Relaxed structures: amorphous SiO2/HfO2 with an oxide layer of 50% Ba and 50% Zr

Each slab has the added oxide between SiO2 below and HfO2 above. Learned potentials melted, quenched and relaxed it. DFT then relaxed only its middle, for up to 12 steps.

A slab (Ba4Hf24O108Si24Zr4), relaxed in r2SCAN:
164
Lattice="10.5 0 0 0 10.5 0 0 0 29" pbc="T T F"
O 5.556 5.339 5.1
O 2.915 6.08 5.127
O 3.831 10.454 5.14
O 4.749 7.971 5.221
O 6.627 9.704 5.244
O 1.243 9.675 5.374
Si 4.431 6.442 5.606
O 9.223 9.119 5.642
O 7.293 3.114 5.652
Si 5.069 9.499 5.679
O 1.045 4.351 5.761
O 0.517 7.113 5.759
Si 2.395 0.167 5.938
O 1.891 1.73 5.993
Si 1.555 5.878 6.016
O 9.864 2.401 6.064
Si 6.113 4.17 6.099
Si 0.204 8.68 6.151
Si 7.862 9.688 6.32
Si 0.844 2.901 6.497
Si 8.362 2.306 6.63
O 4.822 3.277 6.571
O 8.015 0.734 6.809
O 4.457 6.346 7.22
O 5.171 9.845 7.278
O 6.718 4.893 7.437
O 2.683 10.059 7.425
O 7.599 8.615 7.535
O 1.917 5.953 7.598
O 0.293 8.938 7.758
O 8.348 3.036 8.101
O 0.941 3.118 8.111
Si 4.509 2.993 8.15
O 3.85 1.557 8.35
Si 3.371 5.82 8.283
Si 4.021 10.445 8.26
Si 7.117 3.914 8.681
O 3.652 4.265 8.7
O 5.892 2.917 8.977
Si 7.671 8.472 9.134
Si 0.07 8.424 9.304
O 9.101 7.766 9.424
O 3.588 6.781 9.533
Si 0.52 3.412 9.597
O 4.168 9.871 9.73
O 7.599 9.982 9.731
O 6.628 7.429 9.803
O 7.387 4.858 9.973
O 1.011 7.319 10.04
O 1.151 4.774 10.073
O 0.116 9.758 10.208
O 10.261 2.488 10.54
Si 6.817 6.153 10.831
Si 1.112 6.085 11.102
Si 3.918 6.739 11.107
Si 7.336 0.144 11.203
Si 4.417 9.738 11.333
O 7.068 1.708 11.396
O 5.271 5.871 11.359
O 4.016 8.217 11.721
O 5.985 9.845 11.672
O 2.614 6.04 11.8
Si 10.281 9.795 11.799
O 3.5 0.341 12.095
O 7.745 6.459 12.089
O 8.721 10.303 12.074
O 0.029 5.751 12.209
O 0.831 0.36 12.417
O 10.374 8.392 12.541
Ba 0.126 3.189 13.041
Si 2.278 0.29 13.225
Zr 6.858 2.15 13.437
Zr 9.171 6.98 13.446
O 2.553 9.412 13.989
O 6.566 0.406 14.129
O 2.136 1.663 14.089
O 8.738 1.954 14.139
O 6.103 3.608 14.435
O 8.159 8.407 14.379
Zr 8.719 10.351 14.694
Ba 3.969 5.027 14.94
O 9.102 5.497 14.874
O 0.618 6.924 15.234
O 0.118 10.071 15.285
O 0.581 4.032 15.611
Ba 5.582 9.035 15.624
Hf 1.669 8.719 15.681
Si 10.463 5.538 15.851
O 3.32 7.396 16.02
Zr 1.622 1.885 16.157
O 3.124 3.172 16.283
O 2.649 0.11 16.37
O 7.913 0.129 16.421
Ba 8.145 3.434 16.547
O 10.006 5.745 17.433
O 10.28 1.59 17.607
O 6.912 8.109 17.683
O 1.758 8.592 17.732
O 4.636 5.329 17.84
O 2.126 5.249 17.878
O 4.675 1.67 18.04
O 4.405 8.871 18.026
Hf 3.228 7.021 18.098
Hf 8.703 0.289 18.246
O 2.19 1.904 18.155
O 7.427 5.223 18.216
O 9.54 8.834 18.177
Hf 3.304 0.08 18.335
Hf 3.44 3.599 18.287
Hf 8.435 7.005 18.385
O 7.638 2.077 18.584
Hf 0.76 5.262 19.444
Hf 5.928 8.687 19.428
O 7.121 10.306 19.449
Hf 5.999 1.601 19.519
Hf 0.681 1.913 19.523
Hf 5.93 5.439 19.464
Hf 0.632 8.746 19.463
O 1.864 7.052 19.673
O 1.839 10.433 19.659
O 2.064 3.644 19.817
O 4.991 3.56 19.843
O 4.579 7.004 19.841
O 10.011 3.584 19.884
O 9.861 6.915 19.925
O 9.886 0.207 19.967
O 7.159 7.088 19.972
O 4.65 10.49 19.997
O 0.569 1.787 21.61
O 5.819 1.787 21.608
O 0.57 5.287 21.613
O 5.82 5.288 21.61
O 0.573 8.781 21.615
O 5.82 8.784 21.611
O 3.292 1.795 21.804
O 8.541 1.786 21.803
O 3.29 5.297 21.806
O 8.542 5.29 21.806
O 3.292 8.792 21.806
O 8.544 8.786 21.806
Hf 4.407 0.043 22.092
Hf 9.658 0.037 22.093
Hf 4.407 3.545 22.092
Hf 9.657 3.538 22.093
Hf 4.409 7.044 22.095
Hf 9.661 7.038 22.098
Hf 1.821 1.793 23.194
Hf 7.069 1.786 23.193
Hf 1.821 5.293 23.198
Hf 7.072 5.287 23.195
Hf 1.824 8.791 23.199
Hf 7.073 8.786 23.195
O 0.526 0.043 23.568
O 2.968 0.044 23.617
O 5.774 0.041 23.567
O 8.217 0.037 23.617
O 0.525 3.543 23.568
O 2.968 3.545 23.619
O 5.775 3.541 23.567
O 8.217 3.535 23.616
O 0.53 7.038 23.574
O 2.973 7.045 23.625
O 5.78 7.038 23.569
O 8.222 7.038 23.623

A slab (Ba4Hf24O108Si24Zr4), relaxed in r2SCAN:
164
Lattice="10.5 0 0 0 10.5 0 0 0 29" pbc="T T F"
O 7.792 6.409 5.101
O 9.318 0.576 5.214
O 5.131 6.697 5.209
O 0.735 9.336 5.238
O 4.4 3.028 5.291
O 6.5 4.325 5.254
O 9.634 3.344 5.384
O 7.236 1.981 5.539
O 1.735 3.892 5.476
O 2.828 7.731 5.498
O 10.344 5.91 5.592
Si 6.416 5.857 5.675
Si 8.843 1.992 5.874
Si 5.953 2.95 5.855
O 9.013 8.357 5.854
Si 0.259 4.372 5.995
Si 9.833 9.723 5.95
Si 9.035 6.769 6.056
Si 2.049 9.017 6.096
Si 3.193 3.701 6.204
O 2.794 10.474 6.203
Si 3.943 6.858 6.311
O 3.531 5.275 6.685
O 3.059 2.506 7.326
O 6.294 5.914 7.305
O 9.304 1.963 7.443
O 5.747 2.725 7.444
O 4.352 7.884 7.547
Si 2.815 0.906 7.556
O 0.318 4.396 7.622
O 8.743 6.346 7.629
O 1.593 8.544 7.578
O 9.842 10.011 7.551
O 1.346 0.961 8.246
Si 10.226 0.905 8.277
O 3.918 0.04 8.441
Si 7.461 5.685 8.407
O 7.516 4.09 8.724
Si 4.309 8.963 8.789
Si 6.264 3.024 8.955
O 1.694 6.219 8.957
Si 1.684 7.835 9.003
Si 0.699 4.928 9.065
O 5.73 8.873 9.601
O 6.689 1.738 9.711
O 7.107 6.554 9.724
O 3.049 8.41 9.734
O 9.837 0.958 9.844
O 1.383 3.65 9.783
O 5.019 3.828 9.754
O 0.363 8.311 9.761
O 9.96 5.361 10.053
Si 6.859 7.991 10.414
O 8.339 8.704 10.6
Si 9.898 8.499 11.017
Si 4.408 4.281 11.189
Si 1.547 3.34 11.361
O 4.102 5.855 11.414
Si 9.988 0.912 11.464
O 3.143 3.287 11.62
Si 10.075 5.526 11.673
O 0.772 1.966 11.831
O 10.493 9.81 11.799
O 6.357 7.75 11.928
Ba 6.128 1.491 12.023
O 10.162 7.163 11.959
O 0.898 4.659 12.13
O 5.564 4.083 12.348
O 8.711 1.109 12.355
O 8.816 4.926 12.459
Ba 2.654 8.528 12.772
Zr 5.638 6.095 12.888
O 4.299 10.272 13.185
Si 8.53 5.029 14.095
Ba 7.46 9.311 14.108
O 7.176 5.902 14.171
O 4.531 7.093 14.156
O 6.207 1.225 14.673
O 8.485 3.558 14.759
O 9.783 5.804 14.752
Hf 4.311 0.324 15.046
Ba 0.708 2.209 15.189
O 3.539 2.254 15.165
O 1.924 7.332 15.23
O 3.349 4.825 15.501
O 2.43 10.118 15.465
O 9.375 8.702 15.606
O 8.978 0.911 15.657
Hf 7.41 2.209 15.82
O 5.506 9.352 15.822
Hf 3.676 6.765 15.901
Zr 0.085 7.196 15.941
Si 4.134 3.49 15.997
O 5.765 3.725 15.959
Zr 9.21 10.107 17.213
O 0.59 0.627 17.303
O 4.086 0.482 17.419
O 7.18 0.665 17.361
Hf 2.235 9.871 17.449
O 3.722 8.284 17.518
O 0.199 3.197 17.588
O 4.06 3.211 17.637
O 4.37 5.876 17.621
O 0.172 5.999 17.585
O 0.542 8.57 17.623
O 7.637 3.149 17.74
O 7.6 5.69 17.689
O 7.57 8.635 17.79
Hf 5.767 9.709 17.815
Zr 5.888 4.5 18.11
Hf 9.284 4.487 18.205
O 9.209 0.669 19.052
Hf 0.548 1.861 19.085
O 2.258 0.514 19.182
Hf 3.902 1.792 19.157
Hf 4.145 7.121 19.223
Hf 7.57 7.119 19.197
Hf 7.46 1.692 19.25
Hf 0.312 7.266 19.25
O 5.71 0.614 19.41
O 5.647 8.422 19.537
O 5.772 3.144 19.649
O 5.858 5.906 19.589
O 9.254 5.884 19.648
O 2.233 2.995 19.711
O 9.257 3.134 19.738
O 2.249 7.865 19.666
O 9.262 8.402 19.711
O 0.495 1.918 21.349
O 3.992 1.919 21.348
O 0.495 7.169 21.34
O 3.996 7.17 21.34
O 7.497 7.17 21.342
O 7.493 1.919 21.35
O 0.495 4.445 21.538
O 3.992 4.444 21.535
O 7.494 4.446 21.538
O 0.495 9.696 21.538
O 4 9.698 21.537
O 7.498 9.699 21.535
Hf 2.243 3.327 21.831
Hf 5.743 3.33 21.828
Hf 9.243 3.33 21.829
Hf 2.247 8.582 21.821
Hf 5.748 8.582 21.821
Hf 9.245 8.581 21.824
Hf 0.496 0.665 22.932
Hf 3.998 0.665 22.931
Hf 7.497 0.665 22.932
Hf 0.496 5.917 22.926
Hf 3.994 5.918 22.924
Hf 7.495 5.918 22.926
O 2.243 1.958 23.306
O 5.74 1.962 23.304
O 9.247 1.96 23.304
O 5.743 4.772 23.35
O 2.244 7.21 23.293
O 5.745 7.213 23.296
O 9.248 7.211 23.298
O 2.245 4.768 23.355
O 9.244 4.77 23.353
O 2.248 10.016 23.351
O 5.75 10.018 23.353
O 9.243 10.017 23.356

A slab (Ba4Hf24O108Si24Zr4), relaxed in r2SCAN:
164
Lattice="10.5 0 0 0 10.5 0 0 0 29" pbc="T T F"
O 3.676 7.601 5.02
O 5.307 5.463 5.235
O 3.082 10.198 5.154
O 2.122 2.226 5.317
O 2.661 4.949 5.31
O 0.123 4.007 5.512
O 5.762 9.239 5.527
Si 3.829 6.07 5.617
O 0.396 0.261 5.745
Si 4.127 9.036 5.699
O 7.866 4.524 5.769
O 7.292 7.121 5.76
O 8.358 9.813 5.824
Si 1.979 0.696 5.893
O 8.884 2.026 5.87
Si 1.704 3.715 5.873
Si 6.698 5.622 6.116
Si 9.169 3.607 6.194
Si 7.172 8.71 6.193
Si 9.377 0.523 6.322
O 3.804 6.419 7.2
O 4.008 9.13 7.316
O 2.336 0.606 7.487
O 1.901 3.538 7.476
O 6.119 5.39 7.668
O 9.402 3.874 7.779
O 7.287 8.563 7.827
O 9.405 0.626 7.949
O 8.967 6.445 8.063
Si 3.455 10.267 8.311
Si 4.685 5.792 8.391
Si 9.754 5.168 8.684
O 0.86 5.498 8.736
Si 8.414 7.812 8.737
O 4.608 0.813 8.834
Si 2.067 4.363 8.836
O 7.142 0.129 9.112
O 3.637 4.751 9.055
Si 8.737 0.033 9.261
O 9.36 9.002 9.313
O 5.054 6.906 9.527
O 6.233 2.51 9.648
O 2.768 9.662 9.666
Si 5.918 0.93 9.755
O 1.805 3.33 10.047
O 7.639 7.375 10.096
O 9.408 4.942 10.256
O 6.538 5.035 10.281
O 9.031 0.887 10.581
Si 6.289 6.613 10.555
Si 6.473 3.548 10.838
O 0.995 0.661 10.943
Si 2.264 10.169 11.134
O 5.821 0.395 11.29
O 7.922 3.192 11.464
Si 1.591 3.665 11.602
Si 9.19 4.145 11.643
Si 10.164 1.192 11.681
O 10.444 2.959 11.728
O 3.354 0.638 11.839
O 5.273 3.429 11.907
O 1.641 5.24 11.9
O 6.024 6.919 12.084
O 1.9 8.995 12.191
Si 4.775 0.331 12.537
O 2.385 3.064 12.83
O 9.225 4.956 13.013
O 9.835 0.727 13.141
Ba 9.649 8.331 13.298
O 4.581 9.416 13.317
Si 5.477 3.074 13.496
Zr 2.92 5.216 13.601
O 5.174 1.452 13.651
O 7.354 9.097 13.676
O 6.997 3.296 13.92
Hf 5.94 7.804 13.882
O 3.946 6.974 14.028
Zr 2.634 8.553 14.058
O 1.381 6.974 14.194
O 4.493 4.048 14.307
Ba 0.851 2.239 14.768
Hf 8.11 4.791 14.803
O 6.807 6.246 14.929
O 1.427 10.035 15.013
O 2.088 4.684 15.213
Ba 7.428 0.501 15.526
O 9.263 6.427 15.458
Hf 0.686 6.037 15.936
O 6.106 8.448 15.991
O 3.55 9.265 15.959
O 2.879 1.474 16.134
O 8.945 8.894 16.148
Si 2.439 10.46 16.239
O 10.372 4.052 16.338
O 7.681 3.728 16.392
Zr 7.775 7.449 16.768
O 0.915 7.77 16.791
Ba 3.928 3.732 17.097
Hf 4.886 8.944 17.505
O 9.379 0.484 17.638
O 5.509 0.266 17.684
O 5.915 5.574 17.748
O 1.701 5.375 17.832
Hf 10.388 9.164 17.768
O 1.821 10.213 17.753
O 9.026 5.66 18.011
Hf 0.106 4.027 18.294
Hf 7.37 4.233 18.258
O 6.359 8.028 18.489
O 8.761 8.225 18.532
O 6.094 2.869 18.746
O 3.728 7.63 18.676
O 0.86 2.33 18.839
O 8.904 3.133 19.068
O 3.63 2.19 19.169
Hf 2.158 6.561 19.41
Hf 2.175 0.924 19.486
Hf 5.419 1.188 19.483
Hf 9.157 1.191 19.458
Zr 5.476 6.498 19.467
O 0.58 7.822 19.454
Hf 9.344 6.727 19.665
O 0.256 0.005 19.994
O 7.373 0.368 19.973
O 0.346 5.275 20.021
O 3.801 5.389 19.998
O 7.36 5.569 20.013
O 3.876 10.31 20.032
O 5.597 1.258 21.649
O 2.097 1.255 21.655
O 9.088 1.257 21.652
O 2.099 6.507 21.659
O 5.601 6.51 21.661
O 9.09 6.508 21.663
O 2.101 3.978 21.848
O 5.598 3.981 21.853
O 9.096 3.981 21.851
O 2.1 9.228 21.851
O 5.603 9.227 21.854
O 9.099 9.227 21.851
Hf 0.349 5.095 22.14
Hf 3.85 5.094 22.142
Hf 7.347 5.098 22.145
Hf 0.348 10.343 22.136
Hf 3.852 10.342 22.135
Hf 7.349 10.344 22.135
Hf 2.099 2.505 23.238
Hf 5.597 2.504 23.238
Hf 9.095 2.507 23.237
Hf 2.1 7.758 23.243
Hf 5.601 7.757 23.248
Hf 9.098 7.758 23.247
O 0.341 1.21 23.608
O 3.851 1.208 23.608
O 7.344 1.211 23.609
O 0.35 6.461 23.615
O 3.849 6.46 23.617
O 7.346 6.461 23.625
O 0.35 3.651 23.66
O 3.846 3.65 23.667
O 7.347 3.653 23.667
O 0.35 8.903 23.665
O 3.85 8.902 23.665
O 7.352 8.906 23.669

A slab (Ba4Hf24O108Si24Zr4), relaxed in r2SCAN:
164
Lattice="10.5 0 0 0 10.5 0 0 0 30" pbc="T T F"
O 2.317 4.683 5.499
O 4.77 3.497 5.692
O 10.159 4.002 5.661
O 4.715 6.122 5.769
O 7.372 3.883 6.051
Si 3.841 4.795 6.091
O 1.594 2.268 6.272
Si 1.159 3.825 6.287
O 6.919 7.622 6.303
O 6.469 1.469 6.524
O 2.811 0.039 6.645
Si 6.066 3.047 6.575
Si 8.874 3.632 6.613
O 8.157 9.908 6.646
Si 5.41 7.195 6.779
O 4.389 8.449 6.847
O 8.982 2.022 6.906
O 9.612 7.793 7.059
Si 7.846 0.887 7.202
Si 8.081 8.376 7.187
Si 2.26 1.358 7.421
Si 3.17 9.232 7.538
O 3.602 4.779 7.69
O 1.856 8.238 7.705
O 1.033 4.197 7.874
O 8.996 4.578 7.935
O 5.712 3.369 8.147
O 3.384 2.216 8.233
Si 0.318 7.854 8.18
O 5.585 6.609 8.294
O 1.217 0.791 8.524
Si 4.162 3.597 8.633
O 7.567 8.204 8.746
O 7.768 0.681 8.787
Si 10.361 4.846 8.788
O 3.718 9.927 8.914
O 0.245 6.421 8.954
O 10.392 9.069 9.156
Si 6.667 7.025 9.464
Si 0.48 10.466 9.688
O 7.424 5.635 10.017
O 3.978 4.157 10.126
O 7.681 2.72 10.193
O 10.434 4.213 10.219
O 9.752 0.733 10.331
Si 8.072 1.07 10.409
Si 3.211 10.321 10.443
O 1.665 9.77 10.652
Si 7.516 4.188 10.844
O 6.084 7.825 10.751
O 2.911 1.361 10.881
O 6.877 10.442 10.872
O 4.337 9.69 11.396
Si 5.923 9.301 11.471
O 6.075 4.14 11.655
Si 4.435 4.267 11.669
Si 10.429 4.179 11.835
O 8.724 4.213 11.995
O 1.015 2.948 12.12
O 8.392 1.32 12.188
Ba 0.003 7.868 12.173
Si 2.44 2.103 12.283
O 3.785 3.03 12.475
O 3.986 5.568 12.513
O 0.425 5.415 12.692
O 6.212 9.155 13.06
O 10.412 10.164 13.311
Si 9.243 0.752 13.445
O 2.292 1.213 13.592
O 8.372 7.803 13.727
Ba 6.992 2.928 13.831
Si 4.295 5.647 14.166
O 5.947 5.681 14.152
Si 7.384 9.029 14.175
O 7.981 0.055 14.405
O 9.767 1.91 14.431
O 3.703 7.003 14.791
O 3.812 4.349 14.971
Zr 1.115 0.44 15.137
Ba 1 4.311 15.128
O 8.564 4.867 15.123
Zr 7.352 6.473 15.213
O 6.923 8.498 15.626
O 2.204 9.397 15.768
O 10.035 10.175 16.157
O 7.128 2.337 16.291
O 1.59 1.947 16.449
Hf 3.061 7.823 16.512
Zr 8.472 0.66 16.761
O 1.824 6.199 16.811
Hf 8.28 3.968 16.93
O 6.719 5.536 16.919
Ba 4.404 2.834 16.98
O 9.503 2.341 17.186
O 4.748 8.388 17.401
O 9.994 4.856 17.548
O 7.205 0.067 18.374
Zr 0.669 2.106 18.37
Hf 0.857 5.886 18.543
O 9.746 0.302 18.626
O 2.208 7.941 18.598
O 1.766 3.878 18.7
O 7.426 7.468 18.731
O 10.161 7.583 18.696
O 1.864 0.46 18.756
O 7.472 4.023 18.796
O 4.529 4.681 18.94
Hf 6.23 5.695 18.936
Hf 5.989 8.939 18.863
Hf 0.583 9.315 19.146
O 4.17 2.169 19.558
O 5.096 7.165 19.809
O 9.868 2.436 19.969
O 4.399 9.591 19.971
Hf 8.361 0.454 20.215
Hf 3.141 3.883 20.177
Hf 3.178 0.652 20.286
O 9.84 5.608 20.251
Hf 8.753 7.385 20.262
Hf 3.291 7.721 20.28
Hf 8.662 3.906 20.394
O 2.262 5.864 20.494
O 9.701 9.24 20.599
O 7.15 9.312 20.715
O 7.393 2.173 20.812
O 1.968 2.274 20.827
O 7.268 5.737 20.756
O 1.914 9.286 20.784
O 3.168 0.515 22.398
O 8.419 0.508 22.406
O 3.166 4.017 22.403
O 8.416 4.014 22.406
O 3.161 7.524 22.401
O 8.413 7.513 22.405
O 0.642 0.516 22.593
O 5.893 0.515 22.599
O 0.64 4.017 22.594
O 5.893 4.015 22.6
O 0.637 7.517 22.594
O 5.888 7.515 22.597
Hf 1.758 2.266 22.884
Hf 7.008 2.264 22.892
Hf 1.754 5.769 22.885
Hf 7.005 5.767 22.89
Hf 1.757 9.267 22.882
Hf 7.006 9.265 22.89
Hf 4.421 0.513 23.984
Hf 9.676 0.512 23.986
Hf 4.421 4.014 23.987
Hf 9.673 4.014 23.987
Hf 4.418 7.516 23.985
Hf 9.671 7.515 23.986
O 0.322 2.264 24.407
O 3.129 2.267 24.355
O 5.569 2.264 24.413
O 8.382 2.267 24.361
O 0.319 5.766 24.41
O 3.126 5.77 24.356
O 5.566 5.765 24.413
O 8.379 5.767 24.36
O 0.321 9.265 24.409
O 3.128 9.271 24.356
O 5.569 9.263 24.412
O 8.379 9.264 24.363

A slab (Ba4Hf24O108Si24Zr4), relaxed in r2SCAN:
164
Lattice="10.5 0 0 0 10.5 0 0 0 30" pbc="T T F"
O 1.498 8.148 5.454
O 4.139 8.991 5.584
O 9.318 9.075 5.556
O 6.758 9.815 5.824
O 3.448 6.298 5.874
Si 2.994 7.885 6.057
Si 0.307 8.926 6.245
O 0.81 10.486 6.349
Si 5.265 9.789 6.51
Si 8.231 9.89 6.482
O 5.073 0.924 6.684
O 8.931 0.849 6.874
O 4.364 3.748 6.915
O 0.397 2.699 7.127
Si 3.603 5.219 7.135
Si 0.012 1.104 7.237
Si 4.455 2.186 7.521
O 2.082 4.79 7.565
O 2.952 1.601 7.72
O 2.825 8.132 7.665
O 10.45 8.149 7.664
O 5.263 8.869 7.888
O 8.076 9.159 7.915
Si 1.056 3.74 8.235
O 4.382 6.175 8.243
O 8.307 6.559 8.335
Si 4.171 7.804 8.523
Si 9.045 8.014 8.493
O 0.596 0.721 8.735
O 5.297 2.321 8.921
O 6.665 4.502 9.036
O 10.365 4.466 9.042
Si 2.056 1.378 9.053
O 1.799 2.938 9.448
O 7.842 2.251 9.521
Si 7.535 5.77 9.552
Si 6.461 3.079 9.686
O 4.322 8.096 10.09
O 9.146 8.169 10.102
O 2.656 0.537 10.282
O 6.51 6.722 10.313
O 8.989 0.14 10.39
Si 10.005 4.435 10.635
Si 8.705 1.67 10.742
O 8.575 5.185 10.681
Si 5.655 7.898 11.018
O 6.751 9.135 11.049
Si 8.378 9.27 11.025
O 9.822 2.837 11.114
O 6.142 3.24 11.259
Si 2.322 0.025 11.816
O 0.452 5.146 11.762
O 0.708 10.179 11.957
O 7.843 1.48 12.111
O 3.185 9.377 12.427
Si 6.422 2.203 12.467
O 5.165 7.448 12.467
O 5.135 1.249 12.576
O 8.902 9.077 12.553
O 2.754 6.101 12.723
O 2.502 1.34 12.827
Si 1.144 6.124 12.938
O 0.611 7.67 12.872
Si 10.472 9.166 12.991
Si 4.268 6.393 13.346
O 5.206 5.105 13.489
Si 3.912 1.521 13.624
O 6.782 2.762 13.908
Ba 9.689 3.107 14.105
O 3.82 2.995 14.311
O 0.621 5.583 14.382
O 0.065 9.755 14.506
O 4.023 7.049 14.802
Ba 2.728 9.142 14.9
O 4.152 0.682 14.991
Zr 5.633 3.974 15.106
O 1.111 3.281 15.875
O 7.769 3.848 15.892
Ba 7.982 6.676 16.111
Zr 2.903 2.436 16.223
O 3.164 4.762 16.183
O 5.829 5.579 16.208
Ba 6.557 0.386 16.251
Hf 10.415 0.081 16.424
O 1.785 0.713 16.36
O 9.233 1.603 16.364
Hf 1.197 5.258 16.413
O 5.074 2.702 16.704
Zr 4.169 6.498 16.82
O 9 9.111 16.789
O 1.972 7.242 16.976
O 5.563 8.192 17.011
O 9.765 5.073 17.13
Hf 8.701 3.357 17.526
O 7.195 2.043 18.326
O 3.094 2.649 18.376
O 4.429 5.067 18.442
O 7.214 4.508 18.523
O 1.439 4.738 18.474
O 0.297 10.085 18.467
Hf 5.483 3.315 18.609
O 3.74 9.882 18.593
O 7.153 9.924 18.679
O 3.787 7.434 18.759
Zr 8.993 8.78 18.78
O 0.26 2.578 18.852
O 7.619 7.305 18.925
Hf 1.982 8.39 18.946
Hf 5.562 8.552 18.982
O 0.028 7.426 19.076
Si 1.773 3.185 19.258
O 5.285 1.834 20.006
Hf 0.459 5.704 20.044
Hf 3.642 0.605 20.145
Hf 7.16 0.857 20.107
Hf 7.207 5.7 20.119
Hf 0.103 0.872 20.172
Hf 3.903 5.909 20.169
O 1.968 1.809 20.364
O 8.878 1.786 20.421
O 2.074 6.93 20.391
O 5.583 7.035 20.402
O 9.099 4.995 20.513
O 2.074 4.28 20.603
O 5.544 4.452 20.602
O 1.999 9.701 20.565
O 9.093 9.744 20.567
O 5.462 9.861 20.633
O 3.771 0.399 22.249
O 0.287 5.655 22.249
O 0.286 0.406 22.254
O 7.29 0.401 22.254
O 3.787 5.651 22.252
O 7.269 5.654 22.254
O 3.78 3.122 22.436
O 7.275 3.128 22.442
O 0.286 8.378 22.441
O 3.784 8.374 22.443
O 0.281 3.132 22.452
O 7.287 8.378 22.451
Hf 2.034 4.245 22.733
Hf 5.526 4.247 22.737
Hf 9.028 4.243 22.734
Hf 2.034 9.496 22.735
Hf 5.533 9.489 22.733
Hf 9.037 9.497 22.741
Hf 0.282 1.659 23.838
Hf 3.778 1.658 23.83
Hf 7.278 1.661 23.832
Hf 0.285 6.911 23.832
Hf 3.783 6.908 23.836
Hf 7.282 6.907 23.838
O 2.03 0.367 24.21
O 5.528 0.367 24.197
O 9.036 0.369 24.212
O 2.035 5.618 24.204
O 5.528 5.616 24.215
O 9.031 5.618 24.201
O 2.035 2.81 24.261
O 5.525 2.808 24.261
O 9.024 2.808 24.26
O 2.033 8.06 24.262
O 5.532 8.058 24.263
O 9.038 8.058 24.264

A slab (Ba4Hf24O108Si24Zr4), relaxed in r2SCAN:
164
Lattice="10.5 0 0 0 10.5 0 0 0 29" pbc="T T F"
O 9.98 6.447 5.118
O 8.835 9.25 5.139
O 8.344 1.584 5.545
O 1.002 4.284 5.464
Si 9.176 7.733 5.757
O 4.013 0.08 5.92
O 3.7 4.014 5.882
O 8.813 4.104 5.86
O 7.734 7.048 5.949
O 5.351 8.254 5.912
O 2.123 1.965 5.985
Si 10.143 5.045 5.959
Si 8.335 0.041 6.068
O 6.27 3.27 6.13
Si 2.203 3.553 6.29
O 1.362 9.98 6.344
Si 7.845 2.907 6.381
O 6.756 10.362 6.407
O 5.545 5.747 6.5
Si 5.262 9.753 6.536
Si 2.582 0.539 6.572
Si 6.294 7.138 6.63
Si 5.084 4.227 6.698
O 10.095 8.07 7.053
O 9.394 0.018 7.323
Si 0.196 9.522 7.409
O 10.331 5.324 7.561
O 1.98 3.914 7.878
O 7.871 2.614 7.996
O 4.989 9.603 8.123
O 2.798 0.661 8.171
O 6.611 7.559 8.177
O 4.756 4.007 8.268
Si 0.583 4.335 8.608
O 10.26 2.956 8.78
O 0.914 9.46 8.857
Si 6.088 8.804 9.105
Si 8.734 2.863 9.348
O 7.282 9.859 9.454
Si 2.032 10.498 9.455
Si 4.868 4.404 9.793
O 5.697 5.747 9.915
O 0.96 5.175 9.961
O 1.209 1.205 10.146
O 8.556 4.236 10.193
O 8.455 1.597 10.285
O 5.722 3.206 10.441
O 3.437 4.61 10.496
O 5.71 8.169 10.566
Si 7.527 0.358 10.721
O 2.691 9.638 10.669
O 3.595 1.753 10.861
Si 1.998 4.764 11.196
Si 6.128 6.683 11.163
Ba 10.257 7.729 11.153
O 6.082 0.825 11.296
O 7.772 6.498 11.267
Si 2.048 1.822 11.379
Si 5.087 2.093 11.411
O 1.508 3.287 11.725
Si 8.446 4.999 11.657
O 8.421 10.052 11.818
O 9.847 5.365 12.345
Si 2.472 9.736 12.355
O 1.961 5.67 12.493
O 5.462 6.187 12.539
O 1.913 0.801 12.612
O 7.478 4.188 12.611
O 4.817 2.803 12.837
O 1.344 8.68 12.797
O 3.786 9.634 13.225
Si 8.493 10.235 13.467
Zr 5.877 4.292 13.769
O 7.221 0.658 13.857
O 9.864 0.421 13.986
O 8.361 8.727 14.03
Zr 0.592 4.642 14.078
Ba 3.591 7.208 14.133
Ba 3.583 1.399 14.74
O 1.529 2.993 14.664
O 9.577 3.551 14.65
O 6.418 2.888 15.029
Si 6.983 1.424 15.284
O 4.891 5.124 15.265
Zr 10.388 1.875 15.37
Ba 0.283 8.579 15.428
O 1.318 5.911 15.472
O 8.578 6.485 15.761
O 5.519 7.533 15.835
Hf 7.44 8.058 15.802
O 1.47 0.455 16.001
O 5.802 0.572 16.03
O 8.409 1.407 16.051
O 8.573 9.395 16.788
Hf 5.15 5.875 17.111
O 10.347 4.453 17.436
O 3.393 4.7 17.447
O 6.87 4.755 17.473
O 3.202 7.194 17.473
O 3.428 2.051 17.579
Hf 1.604 5.69 17.561
O 10.397 1.667 17.654
Hf 8.697 5.751 17.698
O 10.451 7.061 17.684
O 7.058 7.216 17.732
O 6.904 2.077 17.919
Hf 1.851 0.725 17.956
Zr 5.173 0.924 17.981
Hf 8.415 0.621 18.055
O 3.681 10.074 18.345
O 1.301 9.445 18.62
O 6.558 10.116 18.591
Hf 3.283 8.267 19.129
Hf 10.362 3.212 19.154
Hf 3.428 3.482 19.159
Hf 6.811 3.551 19.241
O 1.599 4.418 19.25
O 8.662 4.398 19.334
O 5.096 4.634 19.309
Hf 10.375 8.245 19.303
Hf 7.082 8.374 19.319
O 8.892 9.598 19.381
O 5.142 7.579 19.621
O 8.764 1.848 19.713
O 1.648 1.887 19.652
O 5.07 2.049 19.713
O 8.68 7.024 19.695
O 1.671 7.119 19.729
O 3.404 3.098 21.357
O 6.909 3.102 21.359
O 10.405 3.099 21.354
O 10.41 8.348 21.366
O 3.419 8.352 21.365
O 6.915 8.353 21.369
O 10.41 0.575 21.548
O 3.41 0.576 21.555
O 6.911 0.579 21.561
O 3.41 5.828 21.552
O 6.91 5.829 21.559
O 10.41 5.828 21.552
Hf 1.659 1.693 21.839
Hf 5.159 1.694 21.845
Hf 8.662 1.694 21.842
Hf 1.661 6.944 21.847
Hf 5.162 6.945 21.851
Hf 8.662 6.947 21.852
Hf 3.406 4.358 22.938
Hf 6.909 4.359 22.943
Hf 10.408 4.357 22.937
Hf 3.412 9.61 22.946
Hf 10.412 9.612 22.944
Hf 6.912 9.611 22.95
O 1.657 3.068 23.307
O 5.157 3.068 23.312
O 8.659 3.07 23.311
O 1.664 8.319 23.316
O 5.162 8.321 23.321
O 8.662 8.32 23.324
O 1.658 0.262 23.37
O 5.158 0.261 23.375
O 8.665 0.262 23.372
O 1.659 5.508 23.368
O 5.156 5.508 23.374
O 8.661 5.509 23.372
